Relaxed point defects in NaB5C (P4mm)

Each is one defect in a periodic cell, named by the atoms that it adds and removes. Nearby atoms may have rearranged, and its site needn't be the most stable one. Unless it was free, the lattice is the bulk crystal's, which may come from another functional.

One interstitial B atom (B61C12Na12, charge -2, atomic moments summing to 0.5 μB), loosely relaxed in r2SCAN:
85
Lattice="4.1457 -4.1457 -7.7847 -8.2915 4.1457 -3.8924 8.2915 4.1457 -3.8924" pbc="T T T"
B 2.07 3.289 -13.623
B 6.309 3.25 -13.567
C 6.228 2.013 -12.5
C 2.106 2.062 -12.526
Na 4.222 4.181 -11.68
Na -0.068 -0.009 -11.583
Na 4.145 -0.02 -11.635
Na 8.278 -0.01 -11.604
Na -0.07 4.113 -11.59
B 2.099 2.067 -10.972
B 2.087 6.203 -10.964
B 6.201 2.037 -10.933
B -2.217 2.051 -10.899
B -3.578 1.29 -10.122
B 0.819 2.071 -9.819
B 3.294 -2.073 -9.68
B 7.468 -2.09 -9.712
B 2.047 -0.853 -9.72
B 6.212 -0.869 -9.703
B 2.035 0.837 -9.744
B 6.176 0.813 -9.706
B 10.334 0.825 -9.729
B 7.407 2.033 -9.683
B 9.041 2.028 -9.685
B -0.843 2.053 -9.734
B 3.286 2.071 -9.739
B 4.951 2.06 -9.719
B 2.053 3.294 -9.739
B 6.196 3.276 -9.705
B 2.084 4.976 -9.727
B 0.869 6.22 -9.738
B -2.095 0.775 -9.577
B -2.107 3.312 -9.581
C 2.003 -2.086 -8.609
C 6.231 -2.096 -8.599
C 6.173 2.039 -8.603
C 2.034 2.061 -8.64
C 2.104 6.201 -8.62
C -1.752 2.037 -8.504
Na 3.984 0.245 -7.979
Na -0.044 4.002 -7.753
Na -4.066 4.062 -7.799
Na -0.064 0.03 -7.735
Na 4.157 4.142 -7.729
B 1.887 -2.087 -7.065
B 2.047 2.043 -7.058
B -2.052 6.203 -7.056
B -1.919 2.042 -7.009
B 6.213 2.041 -7.042
B 2.089 6.192 -7.044
B 4.695 -1.289 -6.288
B 3.26 -2.08 -6.02
B 7.477 2.113 -5.851
B 2.02 -0.877 -5.845
B -2.052 0.816 -5.792
B 2.07 0.798 -5.838
B 6.313 0.839 -5.781
B -3.266 2.049 -5.823
B 0.859 2.032 -5.781
B 3.322 2.024 -5.844
B -4.954 2.051 -5.845
B 5.013 2.059 -5.832
B -6.182 3.287 -5.831
B -2.032 3.275 -5.799
B 2.083 3.26 -5.826
B 6.228 3.307 -5.833
B 2.083 4.928 -5.823
B -2.044 4.964 -5.826
B 3.318 6.118 -5.826
B -3.287 6.188 -5.834
B -0.816 6.205 -5.841
B 0.867 6.175 -5.836
B -0.811 2.036 -5.716
C 2.025 -2.096 -4.742
C 2.116 2.034 -4.722
C -2.079 2.052 -4.68
C 6.241 2.08 -4.726
Na 8.19 3.877 -4.064
Na 0.009 -0.031 -3.839
B 2.1 2.043 -3.151
B -2.094 2.058 -3.138
B -2.07 0.837 -1.932
B 2.083 0.823 -1.915
B -3.316 2.04 -1.943
B 0.845 2.05 -1.925

Na in place of one B atom (B59C12Na13, charge +2), loosely relaxed in r2SCAN:
84
Lattice="4.1457 -4.1457 -7.7847 -8.2915 4.1457 -3.8924 8.2915 4.1457 -3.8924" pbc="T T T"
B 2.103 3.316 -13.657
B 0.849 2.102 -13.626
B 7.428 2.19 -13.642
B 6.104 3.38 -13.633
C 2.102 2.084 -12.55
C 6.194 2.107 -12.541
Na 4.127 3.307 -11.67
B -2.004 2.089 -11.007
B 2.111 2.061 -10.985
B 6.242 2.078 -10.968
B 2.103 6.256 -10.982
B 2.062 -0.837 -9.756
B 10.454 0.854 -9.765
B -0.825 2.113 -9.766
B 0.854 2.101 -9.839
B 7.488 2.081 -9.753
B 9.21 2.096 -9.768
B 2.094 3.314 -9.764
B 2.116 4.996 -9.767
B 0.85 6.187 -9.768
B 4.989 -2.056 -9.745
B 7.459 -2.059 -9.73
B 6.231 -0.83 -9.746
B 2.047 0.84 -9.745
B 6.261 0.84 -9.748
B -2.136 0.954 -9.663
B 3.308 2.047 -9.717
B 5.024 2.057 -9.709
B -2.224 3.206 -9.651
B 6.251 3.316 -9.725
C 2.044 -2.07 -8.673
C 2.05 2.093 -8.652
C 2.085 6.235 -8.658
C 6.228 -2.06 -8.643
C -1.8 2.1 -8.564
C 6.261 2.063 -8.636
Na -3.968 1.393 -7.968
Na 8.298 0.023 -7.796
Na 4.144 0.071 -7.839
Na 4.166 4.172 -7.752
Na 0.018 0.069 -7.72
Na 0.017 4.134 -7.731
B 2.044 -2.045 -7.149
B 6.229 2.034 -7.08
B 2.053 2.116 -7.084
B -2.094 6.221 -7.09
B 2.066 6.265 -7.095
B -1.893 2.107 -7.022
B 3.284 -2.005 -6.048
B 2.126 -0.774 -5.881
B 2.093 0.897 -5.867
B 3.312 2.126 -5.88
B 4.976 2.086 -5.886
B -6.233 3.322 -5.861
B 6.232 3.27 -5.864
B 2.098 3.356 -5.866
B -2.069 4.999 -5.85
B 2.083 5.045 -5.866
B -0.846 6.203 -5.909
B 0.825 6.226 -5.899
B 6.096 0.786 -5.834
B -2.036 0.862 -5.827
B 7.439 1.971 -5.85
B -4.962 2.113 -5.837
B -3.25 2.115 -5.825
B 0.87 2.118 -5.802
B -2.034 3.329 -5.824
B -0.793 2.1 -5.745
C 2.142 -2.024 -4.777
C 6.189 2.057 -4.755
C -2.053 2.092 -4.717
C 2.119 2.117 -4.748
Na 8.286 4.098 -3.974
Na -4.107 4.129 -3.905
Na 0.018 4.065 -3.854
Na 4.14 4.142 -3.901
Na -0.018 0.026 -3.836
Na 4.127 0.274 -3.827
B -2.089 2.079 -3.18
B 2.095 2.095 -3.184
B -2.079 0.834 -1.976
B 2.07 0.855 -1.966
B -3.325 2.095 -1.973
B -0.852 2.083 -1.965

Na in place of one B atom (B59C12Na13, charge +4), loosely relaxed in r2SCAN:
84
Lattice="4.1457 -4.1457 -7.7847 -8.2915 4.1457 -3.8924 8.2915 4.1457 -3.8924" pbc="T T T"
B 7.45 2.164 -13.662
B 3.306 2.086 -13.615
B 4.985 2.168 -13.643
B 2.074 3.297 -13.604
B 0.834 2.052 -13.538
C 2.105 2.032 -12.492
C 6.222 2.236 -12.547
Na 0.804 4.183 -11.765
Na 4.15 -0.028 -11.635
Na 8.25 0.01 -11.614
Na 4.127 3.954 -11.536
B 6.213 2.077 -10.953
B 2.062 6.188 -10.976
B 2.102 1.996 -10.924
B -2.081 1.069 -10.57
B -2.071 -0.741 -9.983
B 2.109 -0.875 -9.769
B 10.377 0.83 -9.776
B 2.105 0.787 -9.705
B 6.19 0.791 -9.696
B -0.726 1.635 -9.663
B -3.425 1.742 -9.687
B 0.856 1.953 -9.691
B 3.308 2.041 -9.687
B 4.977 2.048 -9.71
B 7.445 2.024 -9.702
B 9.126 2.058 -9.748
B 2.034 3.255 -9.686
B 6.221 3.269 -9.689
B 2.053 4.927 -9.737
B 0.815 6.157 -9.745
B 4.952 -2.165 -9.569
B 6.166 -0.927 -9.586
B 7.43 -2.13 -9.545
C -2.071 2.072 -8.953
B -2.186 3.528 -8.983
C 2.031 -2.103 -8.681
C 2.07 6.138 -8.657
C 6.196 2.032 -8.591
C 2.085 2.06 -8.568
C 6.174 -2.358 -8.404
Na 3.874 0.042 -7.805
Na 4.091 4.168 -7.715
Na 0.091 -0.158 -7.633
Na 0.2 4.238 -7.586
Na 6.947 -0.373 -7.412
B -2.07 2.012 -7.2
B 2.041 -2.097 -7.109
B 2.07 6.189 -7.111
B 6.156 2.034 -7.015
B 2.074 2.099 -6.985
B -2.111 6.272 -7.022
B -2.079 3.302 -5.994
B 3.289 -2.103 -5.876
B -2.075 0.8 -5.915
B -5.001 2.007 -5.886
B -3.326 2.026 -5.938
B -0.838 2.051 -5.918
B 6.183 3.31 -5.86
B -2.062 4.985 -5.89
B 6.181 4.976 -5.931
B 2.085 -0.831 -5.825
B 2.062 0.862 -5.767
B 7.421 2.034 -5.793
B 0.826 2.088 -5.792
B 4.921 2.112 -5.756
B -6.246 3.225 -5.839
B 2.074 5.076 -5.808
B 3.27 2.12 -5.731
B 2.049 3.351 -5.739
B 6.112 0.896 -5.582
C -2.083 2.08 -4.859
C 2.07 -2.068 -4.758
C 6.184 2.205 -4.671
C 2.026 2.084 -4.62
Na -3.991 3.987 -3.987
Na 8.137 4.038 -3.955
Na 0.001 0.009 -3.842
Na 3.878 0.127 -3.694
B -2.063 2.08 -3.253
B 2.039 2.002 -3.008
B -3.316 2.085 -2.011
B -0.854 2.006 -1.949
B 2.053 0.73 -1.848

Na in place of one B atom (B59C12Na13, charge -2), relaxed in r2SCAN:
84
Lattice="4.1457 -4.1457 -7.7847 -8.2915 4.1457 -3.8924 8.2915 4.1457 -3.8924" pbc="T T T"
B 2.051 3.313 -13.637
C 2.092 2.078 -12.525
C 6.221 2.066 -12.53
Na 4.172 3.669 -11.678
Na 4.149 -0.051 -11.601
Na 8.268 0.049 -11.637
Na -0.104 4.047 -11.551
Na -0.09 0.115 -11.535
Na -3.99 0.253 -11.442
B 2.116 2.066 -10.956
B 6.203 2.06 -10.954
B 2.033 6.222 -10.993
B -2.007 2.071 -10.921
B 10.315 0.853 -9.757
B 2.091 4.989 -9.752
B 3.283 -2.081 -9.699
B 4.983 -2.081 -9.707
B 7.449 -2.069 -9.731
B -2.039 -0.801 -9.723
B 2.069 -0.841 -9.73
B 6.212 -0.849 -9.729
B 2.123 0.838 -9.729
B 6.199 0.829 -9.724
B -2.003 0.887 -9.702
B -0.707 2.079 -9.734
B 0.906 2.078 -9.746
B 3.341 2.051 -9.722
B 4.979 2.057 -9.723
B 7.384 2.065 -9.702
B 9.003 2.077 -9.729
B -2.01 3.26 -9.706
B 2.134 3.3 -9.742
B 6.202 3.3 -9.725
B 0.848 6.22 -9.738
C 2.092 6.23 -8.651
C 1.971 -2.072 -8.643
C 6.259 -2.077 -8.602
C -1.831 2.074 -8.598
C 2.121 2.076 -8.632
C 6.169 2.061 -8.618
Na -3.973 2 -8.158
Na -0.065 4.034 -7.856
Na -0.067 0.099 -7.843
Na 4.146 4.127 -7.745
Na 4.307 -0.236 -7.547
B 1.819 -2.065 -7.097
B -1.897 2.073 -7.059
B 2.092 2.077 -7.069
B 6.208 2.056 -7.055
B -2.06 6.229 -7.069
B 2.073 6.238 -7.079
B 3.15 -2.056 -6.075
B 2.013 -0.837 -5.87
B 2.053 0.845 -5.855
B -4.972 2.085 -5.866
B -6.211 3.311 -5.865
B 2.06 4.989 -5.85
B -0.837 6.229 -5.863
B 0.848 6.224 -5.875
B 3.292 6.217 -5.868
B -2.052 0.843 -5.827
B 6.258 0.806 -5.82
B -3.256 2.083 -5.835
B -0.805 2.072 -5.769
B 0.863 2.088 -5.822
B 3.311 2.068 -5.843
B 4.997 2.064 -5.844
B 7.449 2.091 -5.841
B -2.039 3.305 -5.829
B 2.076 3.312 -5.849
B 6.198 3.31 -5.835
B -2.056 4.988 -5.838
B 6.19 4.989 -5.839
B -3.297 6.212 -5.836
C 1.93 -2.066 -4.787
C -2.051 2.076 -4.715
C 2.088 2.078 -4.738
C 6.227 2.083 -4.737
Na 4.17 0.414 -3.903
Na -0.016 -0.015 -3.832
B -2.081 2.075 -3.166
B 2.063 2.078 -3.17
B 2.071 0.846 -1.951
B -3.328 2.081 -2

Na in place of one B atom (B59C12Na13, charge +1, atomic moments summing to 0.6 μB), loosely relaxed in r2SCAN:
84
Lattice="4.1457 -4.1457 -7.7847 -8.2915 4.1457 -3.8924 8.2915 4.1457 -3.8924" pbc="T T T"
B 2.09 3.321 -13.66
B 7.43 2.202 -13.644
C 2.102 2.085 -12.547
C 6.198 2.129 -12.545
Na 0.027 0.032 -11.674
Na 8.289 0.009 -11.667
Na 4.135 3.365 -11.659
Na 0.001 4.124 -11.665
B -1.864 2.073 -11.01
B 2.133 2.06 -10.975
B 6.228 2.085 -10.971
B 2.061 6.248 -10.982
B 0.826 -2.047 -9.753
B -2.179 -0.738 -9.759
B 6.243 0.836 -9.759
B 10.387 0.87 -9.759
B -0.719 2.109 -9.774
B 0.913 2.1 -9.787
B 7.452 2.074 -9.752
B 9.118 2.091 -9.76
B 2.132 3.309 -9.759
B 2.121 4.992 -9.765
B 5.003 -2.067 -9.727
B 2.079 -0.844 -9.746
B 6.236 -0.837 -9.75
B 2.086 0.837 -9.739
B -2.108 1.014 -9.726
B 3.341 2.042 -9.715
B 5.015 2.051 -9.718
B -2.191 3.129 -9.707
B 6.233 3.312 -9.729
B 0.842 6.177 -9.75
C 2.039 -2.073 -8.655
C 6.291 -2.067 -8.653
C 2.09 6.235 -8.659
C -1.733 2.096 -8.583
C 2.11 2.09 -8.643
C 6.238 2.056 -8.642
Na -3.95 1.474 -8.032
Na 4.168 -4.075 -7.788
Na 4.156 -0.019 -7.775
Na 0.006 4.122 -7.763
Na 4.166 4.164 -7.754
Na 0 0.082 -7.747
B 1.997 -2.042 -7.117
B 6.214 2.017 -7.084
B 2.071 2.118 -7.081
B -2.082 6.213 -7.093
B 2.074 6.275 -7.096
B -1.88 2.104 -7.039
B 3.205 -1.964 -5.969
B 2.016 -0.776 -5.874
B 6.084 0.749 -5.86
B 2.05 0.899 -5.863
B -4.968 2.11 -5.859
B 3.3 2.11 -5.864
B 4.967 2.062 -5.877
B -6.237 3.317 -5.864
B 6.219 3.251 -5.862
B 2.097 3.365 -5.863
B 6.209 4.97 -5.855
B 2.087 5.059 -5.865
B -3.29 6.239 -5.86
B -0.841 6.219 -5.907
B 0.832 6.246 -5.9
B -2.039 0.861 -5.834
B 7.428 1.953 -5.85
B -3.252 2.117 -5.842
B -0.798 2.104 -5.753
B 0.861 2.141 -5.818
B -2.035 3.329 -5.831
B -2.059 5.002 -5.849
C 2.037 -2.027 -4.771
C 6.187 2.025 -4.759
C 2.094 2.12 -4.751
C -2.055 2.09 -4.721
Na 4.121 0.264 -3.867
Na -0.022 -0.002 -3.834
Na 0.016 4.072 -3.839
B -2.084 2.073 -3.174
B 2.082 2.093 -3.192
B 2.078 0.851 -1.971
B 3.323 2.08 -1.992
B -0.845 2.067 -1.945

Na in place of one B atom (B59C12Na13, charge +3, atomic moments summing to 0.7 μB), loosely relaxed in r2SCAN:
84
Lattice="4.1457 -4.1457 -7.7847 -8.2915 4.1457 -3.8924 8.2915 4.1457 -3.8924" pbc="T T T"
B 7.456 2.18 -13.66
B 0.84 2.062 -13.558
B 3.314 2.109 -13.609
B 4.996 2.198 -13.642
B 2.076 3.315 -13.588
C 6.225 2.256 -12.554
C 2.101 2.061 -12.487
Na 0.656 4.242 -11.807
Na 4.15 -0.027 -11.62
Na 8.266 0.005 -11.611
Na 4.126 4.012 -11.543
B 6.215 2.093 -10.954
B 2.069 6.164 -10.983
B 2.088 2.005 -10.929
B -2.109 1.11 -10.772
B -2.047 -0.709 -10.039
B 2.115 -0.888 -9.754
B 10.399 0.844 -9.765
B 2.048 4.914 -9.751
B 2.092 0.781 -9.714
B 6.198 0.791 -9.696
B -0.805 1.587 -9.697
B -3.348 1.727 -9.715
B 0.816 1.922 -9.717
B 3.291 2.043 -9.696
B 7.45 2.035 -9.708
B 4.974 2.055 -9.711
B 9.142 2.071 -9.747
B 1.995 3.241 -9.699
B 6.221 3.282 -9.681
B 0.819 6.147 -9.744
B 7.435 -2.145 -9.605
B 6.181 -0.944 -9.602
C -2.052 2.024 -8.815
B -2.157 3.468 -8.782
C 2.05 -2.114 -8.665
C 2.07 6.14 -8.667
C 2.062 2.047 -8.585
C 6.2 2.021 -8.589
C 6.183 -2.415 -8.492
Na 3.845 0.056 -7.825
Na 4.102 4.152 -7.724
Na 0.069 -0.095 -7.633
Na 0.213 4.247 -7.587
Na 6.806 -0.535 -7.294
B 2.059 -2.095 -7.098
B -2.072 2.104 -7.133
B 2.077 6.194 -7.122
B 6.172 1.988 -7.003
B 2.065 2.103 -7.008
B -2.096 6.285 -7.011
B 3.329 -2.096 -5.872
B -2.071 0.836 -5.884
B -5 2.001 -5.875
B -3.321 2.051 -5.887
B -0.843 2.082 -5.868
B -6.247 3.215 -5.878
B -2.077 3.332 -5.907
B -2.05 5.008 -5.854
B 6.186 4.955 -5.915
B 2.107 -0.827 -5.83
B 2.062 0.874 -5.785
B 7.425 1.991 -5.79
B 0.829 2.107 -5.796
B 3.276 2.121 -5.76
B 4.934 2.065 -5.763
B 6.191 3.276 -5.849
B 2.062 3.363 -5.767
B 2.079 5.092 -5.822
B 6.122 0.85 -5.489
C 2.083 -2.064 -4.758
C -2.085 2.096 -4.8
C 2.041 2.106 -4.656
C 6.192 2.204 -4.659
Na -3.992 4.019 -3.963
Na 0 -0.01 -3.859
Na 8.136 4.064 -3.946
Na 3.869 0.108 -3.736
B -2.068 2.066 -3.221
B 2.052 2.015 -3.071
B -0.847 1.989 -1.956
B -3.309 2.07 -1.987
B 2.062 0.72 -1.949
B 0.821 1.967 -1.848

Na in place of one B atom (B59C12Na13, charge -1, atomic moments summing to 0.7 μB), relaxed in r2SCAN:
84
Lattice="4.1457 -4.1457 -7.7847 -8.2915 4.1457 -3.8924 8.2915 4.1457 -3.8924" pbc="T T T"
B 0.849 2.081 -13.604
B 2.072 3.313 -13.635
C 2.1 2.081 -12.524
C 6.22 2.059 -12.528
Na 8.269 0.033 -11.658
Na 4.189 3.611 -11.658
Na 4.148 -0.047 -11.61
Na -4.027 0.118 -11.543
Na -0.105 0.09 -11.541
Na -0.115 4.055 -11.538
B 2.11 2.068 -10.959
B 6.215 2.055 -10.952
B 2.059 6.228 -10.982
B -2.157 2.07 -10.908
B 10.341 0.85 -9.756
B -0.788 2.079 -9.753
B 0.864 2.083 -9.786
B 3.283 -2.071 -9.719
B 4.98 -2.074 -9.727
B 7.443 -2.064 -9.699
B -2.047 -0.815 -9.713
B 2.06 -0.836 -9.74
B 6.211 -0.846 -9.724
B 2.095 0.842 -9.733
B 6.213 0.829 -9.721
B -2.055 0.872 -9.679
B 3.325 2.053 -9.711
B 4.992 2.058 -9.708
B 7.421 2.06 -9.72
B 9.071 2.077 -9.747
B -2.068 3.274 -9.675
B 2.114 3.302 -9.744
B 6.223 3.299 -9.722
B 2.093 4.989 -9.749
B 0.855 6.223 -9.741
C 2 -2.068 -8.657
C 6.197 -2.076 -8.6
C -1.865 2.074 -8.585
C 2.073 2.079 -8.638
C 6.211 2.061 -8.617
C 2.095 6.23 -8.647
Na -3.981 1.931 -8.113
Na -0.075 0.108 -7.844
Na -0.069 4.046 -7.836
Na 4.15 4.137 -7.744
Na 4.273 -0.098 -7.64
B 1.905 -2.061 -7.12
B 2.073 2.079 -7.071
B 6.23 2.058 -7.053
B -2.066 6.231 -7.066
B 2.076 6.233 -7.074
B -1.901 2.077 -7.047
B 3.182 -2.043 -6.071
B 2.025 -0.824 -5.872
B 2.072 0.85 -5.855
B 3.319 2.074 -5.858
B 5.006 2.078 -5.854
B -6.206 3.315 -5.858
B 2.083 3.309 -5.851
B -0.834 6.22 -5.864
B 0.85 6.209 -5.872
B 3.295 6.209 -5.862
B -2.042 0.843 -5.821
B 6.253 0.818 -5.81
B -4.964 2.086 -5.848
B -3.25 2.082 -5.825
B -0.799 2.074 -5.76
B 0.868 2.08 -5.808
B 7.458 2.094 -5.837
B -2.037 3.307 -5.82
B 6.216 3.315 -5.838
B -2.059 4.992 -5.834
B 2.069 4.982 -5.849
C 2.007 -2.059 -4.785
C -2.048 2.076 -4.711
C 2.108 2.08 -4.736
C 6.226 2.089 -4.736
Na 4.194 0.414 -3.88
Na -0.021 0.001 -3.827
B -2.085 2.077 -3.17
B 2.08 2.081 -3.166
B -2.091 0.846 -1.954
B 2.071 0.849 -1.95
B -3.325 2.077 -1.991

Na in place of one C atom (B60C11Na13, charge +1), loosely relaxed in r2SCAN:
84
Lattice="4.1457 -4.1457 -7.7847 -8.2915 4.1457 -3.8924 8.2915 4.1457 -3.8924" pbc="T T T"
B 0.82 2.111 -13.594
B 2.071 3.33 -13.616
B 6.228 3.29 -13.592
C 6.19 2.028 -12.531
C 2.093 2.081 -12.54
Na 12.375 0.01 -11.684
Na 4.096 4.149 -11.67
Na 4.14 0.018 -11.626
Na -0.08 0.119 -11.621
B 6.19 2.019 -10.955
B 2.15 2.09 -10.992
B 2.022 6.262 -10.961
B -2.046 2.074 -10.791
B 0.898 2.16 -9.854
B -0.714 2.408 -9.882
B 2.042 -0.817 -9.781
B 2.057 0.876 -9.756
B 2.122 3.347 -9.764
B 6.208 3.305 -9.785
B 2.053 5.02 -9.753
B 4.951 -2.055 -9.697
B 7.414 -2.055 -9.667
B 6.19 -0.836 -9.653
B -2.288 0.782 -9.685
B 6.197 0.832 -9.699
B 10.38 0.858 -9.719
B 7.436 2.046 -9.718
B 3.33 2.081 -9.741
B 4.989 2.07 -9.726
B 9.134 2.051 -9.722
B 0.798 6.24 -9.734
B -3.295 2.06 -9.474
B -1.996 3.344 -9.54
C 2.063 -2.072 -8.683
C 2.099 2.135 -8.656
C 6.214 2.098 -8.629
C 2.034 6.236 -8.639
C 6.151 -2.069 -8.533
Na -0.07 1.159 -7.946
Na -0.001 -1.017 -7.796
Na 8.297 0.092 -7.801
Na 4.131 4.131 -7.776
Na -0.043 4.309 -7.805
Na 4.197 -0.03 -7.651
B -2.261 2.126 -7.217
B 2.114 -2.082 -7.077
B 2.076 2.117 -7.072
B 6.188 2.077 -7.062
B 2.046 6.225 -7.084
B -2.113 6.278 -7.073
B -2.121 0.857 -5.975
B -2.138 3.352 -5.956
B 2.034 -0.821 -5.863
B 2.017 0.865 -5.852
B -5.042 2.112 -5.857
B -3.382 2.09 -5.9
B -0.91 2.143 -5.94
B 0.8 2.126 -5.863
B 6.184 3.335 -5.873
B -2.111 5.021 -5.887
B 2.053 4.985 -5.86
B -0.86 6.232 -5.874
B 3.286 6.191 -5.912
B 3.308 -2.027 -5.778
B 6.185 0.876 -5.784
B 3.264 2.09 -5.829
B 4.95 2.105 -5.84
B 7.41 2.111 -5.837
B -6.265 3.332 -5.827
B 2.044 3.324 -5.839
B 0.821 6.224 -5.85
C -2.127 2.1 -4.861
C 2.043 -2.038 -4.738
C 2.015 2.093 -4.72
C 6.178 2.142 -4.739
Na 4.063 0.08 -3.861
Na -0.009 -0.002 -3.843
Na 4.121 4.016 -3.84
B -2.083 2.099 -3.257
B 2.031 2.09 -3.121
B -2.085 0.857 -2.02
B -3.315 2.062 -2.038
B -0.864 2.1 -1.997
B 2.031 0.859 -1.888

Na in place of one C atom (B60C11Na13, charge +3), loosely relaxed in r2SCAN:
84
Lattice="4.1457 -4.1457 -7.7847 -8.2915 4.1457 -3.8924 8.2915 4.1457 -3.8924" pbc="T T T"
B 0.846 2.109 -13.603
B 7.462 2.1 -13.629
B 2.094 3.332 -13.599
B 6.191 3.316 -13.582
C 2.068 2.071 -12.505
C 6.234 2.069 -12.52
Na 4.142 3.075 -11.653
Na 0.067 4.226 -11.656
Na 8.297 -0.001 -11.642
B 2.059 6.287 -10.957
B 6.245 2.041 -10.942
B -2.034 2.103 -10.891
B 2.032 2.057 -10.927
B -3.371 2.161 -9.928
B -2.069 0.828 -9.779
B 6.217 3.308 -9.752
B 3.31 -2.058 -9.742
B 4.992 -2.048 -9.674
B 7.466 -2.046 -9.681
B 2.07 -0.832 -9.749
B 6.231 -0.817 -9.664
B 2.06 0.838 -9.7
B 6.243 0.844 -9.699
B 10.373 0.874 -9.72
B 3.293 2.041 -9.676
B 5.001 2.048 -9.69
B -0.833 2.123 -9.661
B 7.461 2.088 -9.73
B 9.135 2.096 -9.747
B 2.092 3.322 -9.715
B -2.044 3.365 -9.719
B 2.097 5.018 -9.735
B 0.85 6.241 -9.726
B 0.844 2.083 -9.649
C 2.059 -2.07 -8.668
C 6.243 -2.046 -8.56
C 2.079 2.096 -8.59
C 6.237 2.097 -8.614
C 2.095 6.25 -8.63
Na -4.141 1.07 -7.854
Na 4.094 0.122 -7.778
Na 0.07 4.205 -7.758
Na 0.068 -0.023 -7.74
Na 4.141 4.138 -7.725
B 2.054 -2.055 -7.106
B -1.99 2.131 -7.083
B 6.226 2.074 -7.054
B 2.087 6.249 -7.076
B -2.085 6.268 -7.056
B 2.093 2.105 -7.031
B 3.278 -2.003 -5.902
B -2.065 0.847 -5.916
B -3.294 2.139 -5.878
B -0.789 2.101 -5.873
B 6.225 3.322 -5.851
B -2.042 3.368 -5.899
B -2.072 5.021 -5.857
B -0.845 6.216 -5.867
B 0.844 6.198 -5.883
B 2.048 -0.789 -5.847
B 2.078 0.88 -5.814
B 6.209 0.876 -5.773
B -4.984 2.137 -5.843
B 0.87 2.109 -5.818
B 3.317 2.102 -5.808
B 4.99 2.106 -5.823
B 7.461 2.094 -5.815
B -6.225 3.348 -5.816
B 2.095 3.336 -5.82
B 2.09 5.007 -5.846
C 2.079 -2.009 -4.752
C -2.049 2.103 -4.831
C 2.085 2.109 -4.695
C 6.226 2.122 -4.72
Na -4.071 4.132 -3.881
Na 8.22 4.097 -3.936
Na 0.017 0.024 -3.835
Na 4.096 0.224 -3.839
Na 0.028 4.028 -3.82
B -2.058 2.093 -3.217
B 2.082 2.104 -3.117
B -2.07 0.85 -1.995
B -3.304 2.083 -1.986
B 2.078 0.868 -1.887

Na in place of one C atom (B60C11Na13, charge -1), loosely relaxed in r2SCAN:
84
Lattice="4.1457 -4.1457 -7.7847 -8.2915 4.1457 -3.8924 8.2915 4.1457 -3.8924" pbc="T T T"
B 6.168 3.309 -13.667
B 2.091 3.325 -13.62
C 6.221 2.041 -12.554
C 2.064 2.064 -12.52
Na 4.139 3.197 -11.711
Na 8.308 0.01 -11.637
Na -4.081 0.13 -11.563
Na -0.154 0.132 -11.458
Na -0.134 4.076 -11.483
B 6.218 2.035 -10.973
B 2.069 6.275 -10.987
B 1.973 2.067 -10.92
B -2.035 2.093 -10.765
B 2.068 -0.81 -9.756
B 9.075 2.095 -9.752
B -3.4 2.153 -9.788
B 6.203 3.321 -9.794
B 2.11 5.017 -9.765
B 0.871 6.255 -9.754
B 7.493 -2.052 -9.693
B 3.32 -2.027 -9.719
B 6.254 -0.827 -9.666
B -2.259 0.83 -9.658
B 6.213 0.847 -9.705
B 2.013 0.861 -9.698
B 10.319 0.873 -9.749
B 3.262 2.061 -9.708
B 4.968 2.058 -9.73
B 7.418 2.085 -9.736
B 2.047 3.321 -9.729
B 5.032 -2.049 -9.628
B 0.749 2.102 -9.555
B -2.218 3.366 -9.63
B -1.003 2.091 -9.164
C 2.027 -2.053 -8.679
C 2.119 6.232 -8.66
C 2.093 2.099 -8.591
C 6.198 2.119 -8.642
C 6.343 -2.047 -8.515
Na -4.078 1.201 -7.865
Na -0.035 -0.015 -7.796
Na 0.004 4.188 -7.801
Na 4.214 -0.04 -7.654
Na 4.172 4.165 -7.75
B -1.675 2.116 -7.307
B 1.973 -2.053 -7.116
B 6.226 2.126 -7.073
B 2.093 6.2 -7.097
B -2.06 6.263 -7.079
B 2.125 2.087 -7.026
B 3.243 -2.015 -5.991
B -2.017 0.876 -5.978
B -1.975 3.327 -5.966
B 2.006 -0.815 -5.878
B 6.211 0.879 -5.858
B -4.939 2.136 -5.877
B -3.197 2.14 -5.947
B 7.471 2.11 -5.856
B 6.254 3.361 -5.857
B -2.041 4.998 -5.881
B 2.114 4.966 -5.858
B -3.278 6.225 -5.851
B -0.833 6.209 -5.88
B 0.858 6.154 -5.904
B 3.304 6.238 -5.884
B 2.105 0.854 -5.826
B -0.744 2.083 -5.843
B 0.91 2.09 -5.794
B 3.35 2.083 -5.801
B 5.022 2.138 -5.834
B -6.189 3.341 -5.834
B 2.128 3.307 -5.819
C 2.044 -2.028 -4.786
C -1.995 2.103 -4.83
C 6.248 2.137 -4.752
C 2.124 2.082 -4.686
Na 0.016 0.035 -3.856
Na 4.247 0.12 -3.92
Na 0.02 4.02 -3.853
B -2.043 2.114 -3.239
B 2.115 2.092 -3.104
B -2.049 0.881 -1.994
B -3.302 2.099 -2.024
B 2.108 0.87 -1.883
